Relaxed structures from a DFT study of Cl on S's site next to interstitial H in ZnS (F-43m)

They can include metastable forms and reference structures, such as a clean host or a free molecule. Learned potentials proposed many of the starting structures, and made any amorphous part.

A periodic cell (ClHS127Zn128), relaxed in HSE06:
257
Lattice="-10.8504 10.8504 10.8504 10.8504 -10.8504 10.8504 10.8504 10.8504 -10.8504" pbc="T T T"
S 9.493 9.521 -9.494
Zn 10.852 8.183 -8.135
Zn 8.132 10.873 -8.133
S 6.774 9.52 -6.774
S 9.505 6.873 -6.717
Zn 5.421 5.432 -5.422
Zn 13.556 8.132 -5.431
Zn 8.127 8.204 -5.374
Zn 5.417 10.87 -5.418
Zn 5.421 16.274 -5.422
S 9.492 4.073 -4.071
S 6.781 6.791 -4.069
S 12.19 6.76 -4.102
S 4.072 9.495 -4.073
S 6.783 12.217 -4.065
S 4.063 14.92 -4.064
S 9.504 9.532 -4.044
Zn 5.427 2.717 -2.711
Zn 2.716 5.423 -2.716
Zn 8.141 5.433 -2.716
Zn 13.549 5.418 -2.736
Zn 5.422 8.141 -2.709
Zn 10.855 8.128 -2.728
Zn 2.712 10.841 -2.713
Zn 8.135 10.872 -2.694
Zn 5.426 13.567 -2.71
Zn 2.715 16.282 -2.716
S 4.072 1.367 -1.354
S 14.909 1.37 -1.366
S 1.357 4.073 -1.358
S 6.79 4.069 -1.361
S 12.197 4.07 -1.365
S 17.614 4.067 -1.374
S 4.079 6.769 -1.36
S 9.495 6.786 -1.362
S 14.904 6.768 -1.371
S 1.375 9.453 -1.376
S 6.782 9.496 -1.357
S 12.206 9.488 -1.366
S 4.073 12.204 -1.366
S 1.343 14.934 -1.344
S 6.776 14.92 -1.347
Zn 0.16 16.548 -0.16
Zn 0.004 0.022 -0.005
Zn 5.443 0.022 -0.002
Zn 16.268 0.024 -0.008
Zn 2.716 2.723 0.002
Zn 8.146 2.713 -0.004
Zn 13.553 2.72 -0.005
Zn -0.001 5.428 0
Zn 5.435 5.42 0
Zn 10.844 5.422 -0.005
Zn 16.268 5.425 -0.009
Zn 2.722 8.117 0
Zn 8.14 8.14 -0.002
Zn 13.545 8.117 -0.009
Zn 0.026 10.822 -0.027
Zn 5.421 10.845 0.001
Zn 2.732 13.565 -0.003
Zn 8.133 13.564 0.009
S 14.893 -1.318 1.345
S 1.448 12.125 1.31
S 9.493 -1.355 1.356
S 4.094 -1.318 1.367
S 1.359 1.37 1.359
S 6.793 1.367 1.361
S 12.194 1.367 1.351
S 17.628 1.37 1.354
S -1.357 4.071 1.356
S 4.075 4.072 1.359
S 9.493 4.069 1.356
S 14.912 4.072 1.353
S 1.358 6.776 1.362
S 6.794 6.773 1.355
S 12.193 6.773 1.357
S -1.357 9.5 1.356
S 4.094 9.458 1.353
S 9.493 9.495 1.356
S 6.776 12.201 1.358
H -1.357 12.966 1.356
S 4.066 14.923 1.355
Cl -1.357 15.557 1.356
S 1.42 17.723 1.368
Zn -0.166 13.281 2.547
Zn 10.851 -2.711 2.71
Zn 16.223 -2.647 2.723
Zn 2.718 0.024 2.72
Zn 8.134 -0.005 2.717
Zn 13.543 0.022 2.714
Zn 0.007 2.726 2.72
Zn 5.433 2.72 2.717
Zn 10.841 2.713 2.716
Zn 16.271 2.723 2.711
Zn -2.713 5.428 2.712
Zn 2.719 5.425 2.721
Zn 8.143 5.422 2.718
Zn 13.552 5.42 2.712
Zn -0.003 8.14 2.71
Zn 5.442 8.117 2.721
Zn 10.847 8.14 2.714
Zn -2.74 10.822 2.739
Zn 2.753 10.806 2.72
Zn 8.133 10.845 2.716
Zn 5.417 13.557 2.71
Zn 2.662 16.231 2.712
Zn -2.874 16.548 2.873
S 1.217 14.83 3.931
S 14.918 -4.059 4.069
S 6.771 -1.363 4.069
S 12.206 -1.354 4.067
S 1.364 -1.331 4.077
S -1.354 1.37 4.072
S 4.077 1.37 4.078
S 9.492 1.351 4.073
S 14.915 1.367 4.067
S -4.071 4.073 4.07
S 1.373 4.067 4.086
S 6.789 4.07 4.077
S 12.197 4.069 4.073
S -1.351 6.776 4.071
S 4.082 6.768 4.084
S 9.491 6.786 4.074
S 14.908 6.769 4.072
S -4.089 9.453 4.088
S 1.364 9.479 4.077
S 6.781 9.488 4.079
S 4.064 12.203 4.068
S -4.057 14.934 4.056
S 6.772 14.92 4.06
S 4.036 17.611 4.052
S -1.403 12.125 4.161
Zn 2.634 13.571 5.347
Zn 8.128 -2.734 5.408
Zn 13.559 -2.71 5.428
Zn 0.007 0.024 5.432
Zn 5.422 0.001 5.43
Zn 10.848 -0.005 5.429
Zn -2.712 2.723 5.429
Zn 8.139 2.706 5.432
Zn 13.56 2.717 5.424
Zn 0.008 5.425 5.432
Zn 5.437 5.418 5.448
Zn 10.846 5.433 5.428
Zn -2.714 8.117 5.435
Zn 2.719 8.125 5.432
Zn 8.132 8.128 5.441
Zn -5.426 10.841 5.425
Zn 5.42 10.852 5.428
Zn -2.716 13.565 5.445
Zn -0.001 16.231 5.375
Zn 5.401 16.268 5.412
Zn 2.742 2.725 5.455
Zn 0.007 10.806 5.466
S 4.02 14.905 6.733
S 6.766 -4.082 6.767
S 12.21 -4.081 6.771
S 4.063 -1.363 6.776
S 9.496 -1.392 6.756
S 1.365 1.37 6.79
S 6.782 1.353 6.786
S 12.216 1.353 6.777
S -1.354 4.072 6.788
S 4.116 4.054 6.83
S 9.494 4.073 6.784
S -4.073 6.769 6.792
S 1.37 6.768 6.796
S 6.797 6.76 6.814
S 12.206 6.791 6.781
S -6.786 9.495 6.785
S -1.36 9.458 6.807
S 4.073 9.487 6.787
S 9.482 9.532 6.756
S -4.079 12.204 6.786
S 1.355 12.203 6.777
S 6.772 12.221 6.772
S -6.777 14.92 6.776
Zn 10.848 -8.127 8.134
Zn 8.128 -5.425 8.131
Zn 5.417 -2.725 8.13
Zn 10.85 -2.734 8.128
Zn 2.717 0.001 8.135
Zn 8.129 -0.045 8.096
Zn 0.004 2.72 8.147
Zn 10.852 2.714 8.118
Zn -2.713 5.42 8.148
Zn -5.422 8.141 8.135
Zn 5.43 8.132 8.144
Zn 10.86 8.204 8.086
Zn -2.712 10.845 8.134
Zn -8.131 10.87 8.13
Zn 2.715 10.852 8.133
Zn 8.129 10.874 8.131
Zn -0.003 13.557 8.13
Zn 5.394 13.576 8.108
Zn 5.503 2.721 8.216
Zn 2.735 5.418 8.151
Zn 8.138 5.381 8.188
Zn 0.008 8.117 8.155
S 9.539 1.274 9.401
S 9.482 6.873 9.43
S 9.491 -9.481 9.491
S 9.487 -4.075 9.491
S 6.772 -1.372 9.486
S -1.352 1.367 9.506
S 4.073 1.353 9.495
S 1.364 4.07 9.503
S -6.782 6.791 9.494
S -1.358 6.773 9.507
S 4.101 6.76 9.51
S -9.488 9.52 9.487
S -4.07 9.496 9.495
S 1.365 9.488 9.494
S 6.772 9.52 9.485
S -1.355 12.201 9.489
S 6.919 3.98 9.632
Zn 8.13 -8.125 10.843
Zn 0.004 -0.005 10.847
Zn 5.383 -0.045 10.843
Zn 2.727 8.128 10.845
Zn -8.087 8.204 10.84
Zn 8.134 8.183 10.848
Zn 0.002 10.845 10.846
Zn 8.139 -2.71 10.852
Zn 2.719 2.706 10.853
Zn -5.429 5.433 10.854
Zn 0.004 5.422 10.856
Zn 5.474 5.381 10.851
Zn -2.715 8.14 10.853
Zn 8.302 2.43 11.015
S 6.778 -4.075 12.201
S 4.042 -1.392 12.209
S 1.36 1.351 12.205
S -1.357 4.069 12.207
S 4.07 4.073 12.208
S -4.075 6.786 12.209
S 1.361 6.786 12.205
S 6.716 6.873 12.195
S 6.688 1.274 12.252
Zn 5.414 -2.734 13.563
Zn 2.715 -0.005 13.562
Zn 0.003 2.713 13.554
Zn 5.405 2.714 13.565
Zn -2.719 5.422 13.557
Zn 2.715 5.433 13.559
Zn -5.441 8.128 13.568
S 1.354 -1.354 14.919
S -1.362 1.367 14.907
S 4.064 1.353 14.929
S 1.36 4.069 14.91
S -1.356 6.773 14.906
Zn 2.714 -2.71 16.272
Zn 0.001 0.022 16.257
Zn -2.718 2.72 16.266
Zn 2.71 2.717 16.273
Zn -0.001 5.42 16.265
S 1.353 1.367 17.628
S -1.36 4.072 17.625

A periodic cell (ClHS127Zn128), relaxed in DD-r2SCAN (18.4% exact exchange):
257
Lattice="-10.7864 10.7864 10.7864 10.7864 -10.7864 10.7864 10.7864 10.7864 -10.7864" pbc="T T T"
S 9.437 9.463 -9.438
Zn 10.788 8.133 -8.086
Zn 8.084 10.807 -8.085
S 9.449 6.83 -6.678
S 6.734 9.462 -6.734
Zn 5.39 5.397 -5.391
Zn 13.476 8.082 -5.399
Zn 5.385 10.805 -5.386
Zn 5.388 16.176 -5.389
Zn 8.078 8.154 -5.342
S 12.117 6.718 -4.078
S 9.436 4.048 -4.046
S 6.741 6.749 -4.045
S 4.048 9.437 -4.049
S 9.448 9.475 -4.019
S 6.743 12.144 -4.041
S 4.038 14.831 -4.039
Zn 5.394 2.699 -2.694
Zn 2.7 5.39 -2.7
Zn 8.092 5.399 -2.699
Zn 13.469 5.384 -2.719
Zn 5.39 8.091 -2.693
Zn 10.79 8.079 -2.712
Zn 2.695 10.775 -2.696
Zn 8.086 10.807 -2.677
Zn 5.394 13.485 -2.694
Zn 2.697 16.183 -2.698
S 14.821 1.361 -1.357
S 6.75 4.044 -1.353
S 12.125 4.045 -1.356
S 17.509 4.042 -1.365
S 4.055 6.727 -1.352
S 9.439 6.745 -1.353
S 14.816 6.727 -1.363
S 1.367 9.395 -1.368
S 12.134 9.43 -1.358
S 4.049 12.13 -1.358
S 4.047 1.358 -1.345
S 1.349 4.048 -1.35
S 6.742 9.439 -1.349
S 1.333 14.841 -1.333
S 6.736 14.83 -1.339
Zn 0.159 16.448 -0.159
Zn 0.003 0.021 -0.004
Zn 5.411 0.02 -0.002
Zn 16.172 0.023 -0.007
Zn 2.699 2.706 0.002
Zn 8.098 2.696 -0.004
Zn 13.473 2.703 -0.004
Zn -0.001 5.395 0.001
Zn 5.403 5.387 0.001
Zn 10.779 5.389 -0.005
Zn 16.172 5.392 -0.008
Zn 2.706 8.067 0
Zn 8.092 8.09 -0.001
Zn 13.464 8.067 -0.009
Zn 0.027 10.758 -0.027
Zn 5.388 10.78 0.002
Zn 10.79 10.779 -0.003
Zn 2.717 13.482 -0.002
Zn 8.084 13.482 0.01
S 9.437 -1.348 1.349
S 14.805 -1.311 1.338
S 12.121 1.358 1.344
S 17.524 1.36 1.346
S -1.349 4.046 1.349
S 9.437 4.044 1.349
S 14.823 4.047 1.345
S 6.754 6.732 1.347
S -1.35 9.446 1.349
S 4.07 9.401 1.346
S 9.437 9.438 1.349
S 1.441 12.053 1.304
H -1.349 12.868 1.349
S 4.042 14.834 1.348
Cl -1.35 15.454 1.349
S 4.069 -1.312 1.36
S 1.35 1.36 1.351
S 6.753 1.358 1.353
S 4.05 4.047 1.352
S 1.349 6.735 1.355
S 12.12 6.732 1.35
S 6.735 12.128 1.35
S 1.41 17.616 1.361
Zn -0.172 13.204 2.527
Zn 10.787 -2.696 2.694
Zn 16.127 -2.632 2.707
Zn 2.702 0.023 2.705
Zn 8.085 -0.007 2.702
Zn 13.463 0.02 2.699
Zn 0.007 2.709 2.705
Zn 5.401 2.703 2.702
Zn 10.776 2.696 2.701
Zn 16.175 2.706 2.695
Zn -2.698 5.395 2.697
Zn 2.702 5.392 2.706
Zn 8.095 5.389 2.702
Zn 13.471 5.387 2.697
Zn -0.004 8.093 2.694
Zn 5.41 8.067 2.706
Zn 10.782 8.09 2.699
Zn 2.737 10.741 2.705
Zn -2.725 10.758 2.725
Zn 8.084 10.779 2.7
Zn 5.385 13.475 2.695
Zn 2.645 16.133 2.697
Zn -2.858 16.448 2.857
S 1.206 14.741 3.904
S 14.831 -4.038 4.045
S 6.73 -1.356 4.046
S 12.134 -1.348 4.044
S -1.347 1.36 4.048
S 14.827 1.358 4.043
S -4.048 4.048 4.047
S -1.343 6.735 4.048
S 14.819 6.727 4.049
S 4.039 12.13 4.045
S -4.032 14.841 4.031
S 6.732 14.831 4.037
S 4.011 17.505 4.029
S 1.356 -1.324 4.054
S 9.435 1.341 4.05
S 4.053 1.361 4.054
S 1.365 4.042 4.063
S 6.749 4.045 4.054
S 12.124 4.044 4.05
S 4.058 6.727 4.06
S 9.435 6.745 4.051
S -4.066 9.395 4.065
S 1.355 9.422 4.054
S 6.74 9.43 4.056
S -1.394 12.053 4.139
Zn 2.615 13.49 5.313
Zn -0.001 16.133 5.343
Zn 8.079 -2.719 5.376
Zn 13.479 -2.696 5.396
Zn 0.006 0.023 5.4
Zn 5.389 0 5.398
Zn 10.784 -0.007 5.398
Zn -2.696 2.706 5.397
Zn 2.727 2.709 5.425
Zn 8.091 2.689 5.401
Zn 13.48 2.699 5.392
Zn 0.008 5.392 5.4
Zn 5.405 5.384 5.417
Zn 10.781 5.399 5.397
Zn -2.698 8.067 5.404
Zn 2.703 8.076 5.401
Zn 8.083 8.079 5.41
Zn 0.007 10.741 5.435
Zn -5.394 10.775 5.394
Zn 5.387 10.787 5.397
Zn -2.7 13.482 5.415
Zn 5.369 16.17 5.381
S 6.725 -4.059 6.728
S 12.137 -4.059 6.731
S 4.038 -1.357 6.737
S 9.439 -1.386 6.716
S 6.741 1.344 6.746
S 12.144 1.344 6.737
S -1.346 4.047 6.749
S 9.438 4.048 6.744
S 12.133 6.749 6.743
S -6.747 9.437 6.746
S 4.049 9.43 6.747
S 9.426 9.475 6.717
S -4.056 12.13 6.747
S 1.347 12.13 6.737
S 6.731 12.148 6.733
S -6.737 14.831 6.736
S 3.994 14.815 6.692
S 1.356 1.361 6.751
S 4.093 4.029 6.792
S -4.05 6.727 6.753
S 1.362 6.727 6.756
S 6.757 6.718 6.775
S -1.352 9.401 6.768
Zn 8.08 -0.046 8.049
Zn 10.795 8.154 8.039
Zn 10.783 -8.081 8.087
Zn 8.08 -5.394 8.084
Zn 5.385 -2.71 8.083
Zn 10.785 -2.719 8.08
Zn 2.7 0 8.087
Zn 0.004 2.703 8.099
Zn 10.787 2.696 8.069
Zn 8.089 5.347 8.141
Zn -2.698 5.387 8.101
Zn 2.719 5.384 8.103
Zn -5.391 8.091 8.088
Zn 0.008 8.067 8.108
Zn 5.398 8.082 8.096
Zn -8.084 10.805 8.083
Zn -2.697 10.78 8.086
Zn 2.698 10.787 8.085
Zn 8.081 10.809 8.084
Zn -0.003 13.475 8.083
Zn 5.361 13.495 8.059
Zn 5.472 2.704 8.17
S 9.482 1.267 9.345
S 9.434 -9.426 9.435
S 9.431 -4.052 9.436
S 6.732 -1.365 9.43
S 4.048 1.344 9.439
S 1.356 4.045 9.447
S -6.744 6.749 9.439
S 9.425 6.83 9.375
S -4.047 9.439 9.44
S 1.357 9.43 9.438
S -9.433 9.462 9.432
S 6.732 9.463 9.43
S -1.348 12.128 9.434
S -1.345 1.358 9.451
S -1.351 6.732 9.452
S 4.077 6.718 9.455
S 6.881 3.954 9.579
Zn 8.081 -8.078 10.779
Zn 8.091 -2.694 10.79
Zn 5.351 -0.046 10.778
Zn 2.702 2.689 10.789
Zn 5.442 5.347 10.787
Zn -5.397 5.399 10.791
Zn 0.004 5.389 10.793
Zn -2.699 8.09 10.79
Zn 2.712 8.079 10.782
Zn 8.086 8.133 10.784
Zn -8.04 8.154 10.777
Zn 0.002 10.779 10.782
Zn 8.259 2.418 10.957
S 6.738 -4.052 12.129
S 4.018 -1.386 12.138
S 1.352 1.341 12.133
S -1.349 4.044 12.135
S 4.046 4.048 12.136
S -4.051 6.745 12.137
S 1.352 6.745 12.133
S 6.677 6.83 12.123
S 6.647 1.267 12.18
Zn 5.382 -2.719 13.484
Zn 2.699 -0.007 13.482
Zn 0.003 2.696 13.474
Zn 5.371 2.696 13.485
Zn -2.703 5.389 13.477
Zn 2.698 5.399 13.48
Zn -5.411 8.079 13.489
S 1.346 -1.348 14.832
S 4.039 1.344 14.842
S -1.354 1.358 14.819
S 1.352 4.044 14.822
S -1.348 6.732 14.818
Zn 2.698 -2.696 16.177
Zn 0.001 0.02 16.161
Zn -2.703 2.703 16.171
Zn 2.694 2.699 16.178
Zn -0.001 5.387 16.169
S 1.345 1.358 17.525
S -1.353 4.047 17.521

A periodic cell (ClHS127Zn128), relaxed in r2SCAN:
257
Lattice="-10.7803 10.7803 10.7803 10.7803 -10.7803 10.7803 10.7803 10.7803 -10.7803" pbc="T T T"
S 9.432 9.457 -9.432
Zn 10.782 8.128 -8.082
Zn 8.08 10.801 -8.081
S 9.444 6.827 -6.672
S 6.73 9.457 -6.73
Zn 5.388 5.394 -5.389
Zn 13.469 8.078 -5.395
Zn 5.382 10.799 -5.383
Zn 5.384 16.167 -5.385
Zn 8.073 8.15 -5.338
S 12.111 6.715 -4.075
S 9.431 4.045 -4.044
S 6.737 6.745 -4.043
S 4.046 9.432 -4.046
S 9.443 9.47 -4.016
S 6.739 12.137 -4.039
S 4.035 14.822 -4.036
Zn 5.391 2.698 -2.693
Zn 2.698 5.386 -2.699
Zn 8.088 5.396 -2.698
Zn 13.461 5.381 -2.718
Zn 5.387 8.086 -2.692
Zn 10.784 8.074 -2.711
Zn 2.694 10.769 -2.695
Zn 8.082 10.801 -2.675
Zn 5.39 13.478 -2.692
Zn 2.695 16.174 -2.696
S 14.813 1.36 -1.356
S 6.746 4.041 -1.352
S 12.118 4.042 -1.356
S 17.499 4.04 -1.365
S 4.053 6.723 -1.351
S 9.434 6.741 -1.352
S 14.808 6.723 -1.362
S 1.367 9.388 -1.368
S 12.127 9.425 -1.357
S 4.046 12.123 -1.357
S 4.045 1.357 -1.345
S 1.348 4.045 -1.349
S 6.738 9.433 -1.348
S 1.332 14.832 -1.333
S 6.732 14.821 -1.338
Zn 0.161 16.443 -0.162
Zn 0.003 0.02 -0.004
Zn 5.408 0.021 -0.002
Zn 16.163 0.023 -0.007
Zn 2.698 2.704 0.002
Zn 8.093 2.694 -0.004
Zn 13.465 2.701 -0.004
Zn -0.001 5.391 0
Zn 5.4 5.383 0.001
Zn 10.773 5.386 -0.005
Zn 16.163 5.389 -0.008
Zn 2.705 8.062 0
Zn 8.087 8.086 -0.001
Zn 13.457 8.062 -0.009
Zn 0.029 10.749 -0.029
Zn 5.385 10.773 0.002
Zn 10.784 10.773 -0.003
Zn 2.715 13.475 -0.002
Zn 8.08 13.474 0.01
S 9.432 -1.347 1.348
S 14.796 -1.31 1.337
S 12.114 1.357 1.343
S 17.514 1.359 1.345
S -1.349 4.043 1.348
S 9.432 4.041 1.348
S 14.815 4.045 1.345
S 6.75 6.728 1.347
S 12.113 6.728 1.349
S -1.349 9.44 1.348
S 4.067 9.395 1.345
S 9.432 9.433 1.348
S 1.439 12.045 1.302
S 6.731 12.121 1.35
H -1.349 12.871 1.348
S 4.039 14.826 1.347
Cl -1.349 15.452 1.348
S 4.067 -1.31 1.359
S 1.349 1.359 1.351
S 6.749 1.357 1.353
S 4.048 4.045 1.351
S 1.349 6.731 1.354
S 1.411 17.608 1.361
Zn -0.172 13.197 2.525
Zn 10.781 -2.695 2.693
Zn 16.117 -2.63 2.706
Zn 2.701 0.023 2.703
Zn 8.081 -0.007 2.7
Zn 13.455 0.021 2.698
Zn 0.007 2.707 2.703
Zn 5.398 2.701 2.7
Zn 10.77 2.694 2.7
Zn 16.166 2.704 2.694
Zn -2.696 5.392 2.696
Zn 2.701 5.389 2.704
Zn 8.09 5.386 2.701
Zn 13.463 5.383 2.695
Zn -0.004 8.088 2.693
Zn 5.407 8.062 2.705
Zn 10.776 8.086 2.697
Zn -2.726 10.749 2.725
Zn 2.735 10.735 2.704
Zn 8.079 10.773 2.699
Zn 5.382 13.468 2.693
Zn 2.643 16.124 2.696
Zn -2.859 16.443 2.858
S 1.205 14.732 3.902
S 14.822 -4.035 4.043
S 6.726 -1.355 4.043
S 12.127 -1.347 4.042
S 9.43 1.34 4.048
S -1.346 1.359 4.046
S 14.818 1.357 4.041
S -4.046 4.046 4.045
S 12.117 4.041 4.048
S -1.343 6.731 4.045
S 9.429 6.741 4.048
S 14.81 6.723 4.047
S 4.036 12.123 4.042
S -4.029 14.832 4.028
S 6.728 14.823 4.034
S 4.008 17.495 4.027
S 1.355 -1.323 4.052
S 4.051 1.36 4.052
S 1.364 4.04 4.061
S 6.745 4.042 4.052
S 4.055 6.723 4.058
S -4.065 9.388 4.064
S 1.354 9.417 4.051
S 6.736 9.425 4.053
S -1.394 12.045 4.135
Zn 2.614 13.483 5.31
Zn -0.001 16.124 5.34
Zn 8.075 -2.718 5.373
Zn 13.471 -2.694 5.393
Zn 0.006 0.023 5.397
Zn 5.386 0 5.395
Zn 10.778 -0.007 5.395
Zn -2.694 2.704 5.394
Zn 2.725 2.707 5.422
Zn 8.086 2.687 5.398
Zn 13.472 2.698 5.389
Zn 0.008 5.389 5.397
Zn 5.402 5.381 5.414
Zn 10.775 5.396 5.394
Zn -2.696 8.062 5.402
Zn 2.701 8.072 5.398
Zn 8.079 8.074 5.407
Zn 0.007 10.735 5.432
Zn -5.392 10.769 5.391
Zn 5.384 10.78 5.393
Zn -2.698 13.475 5.411
Zn 5.366 16.161 5.378
S 6.721 -4.057 6.724
S 12.131 -4.057 6.727
S 4.036 -1.356 6.733
S 9.434 -1.385 6.713
S 6.737 1.343 6.743
S 12.137 1.343 6.734
S 1.355 1.36 6.747
S -1.346 4.045 6.745
S 9.432 4.046 6.74
S -4.048 6.723 6.749
S 12.126 6.745 6.739
S -6.743 9.432 6.742
S 4.046 9.425 6.743
S 9.42 9.47 6.712
S -4.054 12.123 6.743
S 1.346 12.123 6.733
S 6.727 12.141 6.729
S -6.733 14.822 6.732
S 3.992 14.807 6.688
S 4.091 4.027 6.788
S 1.361 6.723 6.752
S 6.753 6.715 6.771
S -1.351 9.395 6.764
Zn 8.076 -0.046 8.045
Zn 10.79 8.15 8.034
Zn 10.777 -8.076 8.082
Zn 8.075 -5.392 8.079
Zn 5.382 -2.709 8.079
Zn 10.779 -2.719 8.075
Zn 2.699 0 8.083
Zn 0.004 2.701 8.095
Zn 10.781 2.694 8.065
Zn 8.084 5.344 8.136
Zn -2.696 5.383 8.097
Zn 2.717 5.381 8.098
Zn -5.388 8.086 8.083
Zn 0.008 8.062 8.103
Zn 5.395 8.078 8.091
Zn -8.079 10.799 8.078
Zn -2.695 10.773 8.081
Zn 2.697 10.78 8.081
Zn 8.076 10.803 8.079
Zn -0.003 13.468 8.078
Zn 5.358 13.487 8.054
Zn 5.469 2.703 8.166
S 9.477 1.265 9.341
S 9.429 -9.421 9.43
S 9.425 -4.05 9.431
S 6.729 -1.364 9.425
S 4.046 1.343 9.434
S -1.344 1.357 9.446
S 1.355 4.042 9.442
S -6.74 6.745 9.434
S -1.35 6.728 9.447
S 4.074 6.715 9.449
S 9.419 6.828 9.368
S -4.044 9.433 9.434
S 1.357 9.425 9.433
S -9.427 9.457 9.426
S 6.728 9.457 9.424
S -1.347 12.121 9.428
S 6.878 3.951 9.574
Zn 8.076 -8.073 10.773
Zn 8.087 -2.692 10.784
Zn 5.348 -0.046 10.773
Zn 2.701 2.687 10.783
Zn 5.44 5.344 10.78
Zn -5.394 5.396 10.785
Zn 0.004 5.386 10.787
Zn -2.698 8.086 10.784
Zn 2.71 8.074 10.776
Zn 8.081 8.128 10.778
Zn -8.035 8.15 10.77
Zn 0.002 10.773 10.776
Zn 8.255 2.417 10.952
S 6.734 -4.05 12.122
S 4.016 -1.385 12.131
S 1.351 1.34 12.126
S -1.349 4.041 12.128
S 4.043 4.045 12.129
S -4.049 6.741 12.13
S 1.352 6.741 12.126
S 6.671 6.828 12.116
S 6.644 1.265 12.174
Zn 5.378 -2.719 13.476
Zn 2.698 -0.007 13.474
Zn 0.003 2.694 13.466
Zn 5.368 2.694 13.478
Zn -2.702 5.386 13.469
Zn 2.697 5.396 13.472
Zn -5.408 8.074 13.481
S 1.345 -1.347 14.824
S 4.037 1.343 14.834
S -1.353 1.357 14.811
S 1.351 4.041 14.814
S -1.347 6.728 14.81
Zn 2.696 -2.694 16.168
Zn 0.001 0.021 16.152
Zn -2.701 2.701 16.162
Zn 2.692 2.698 16.169
Zn -0.001 5.383 16.159
S 1.344 1.357 17.515
S -1.352 4.045 17.512
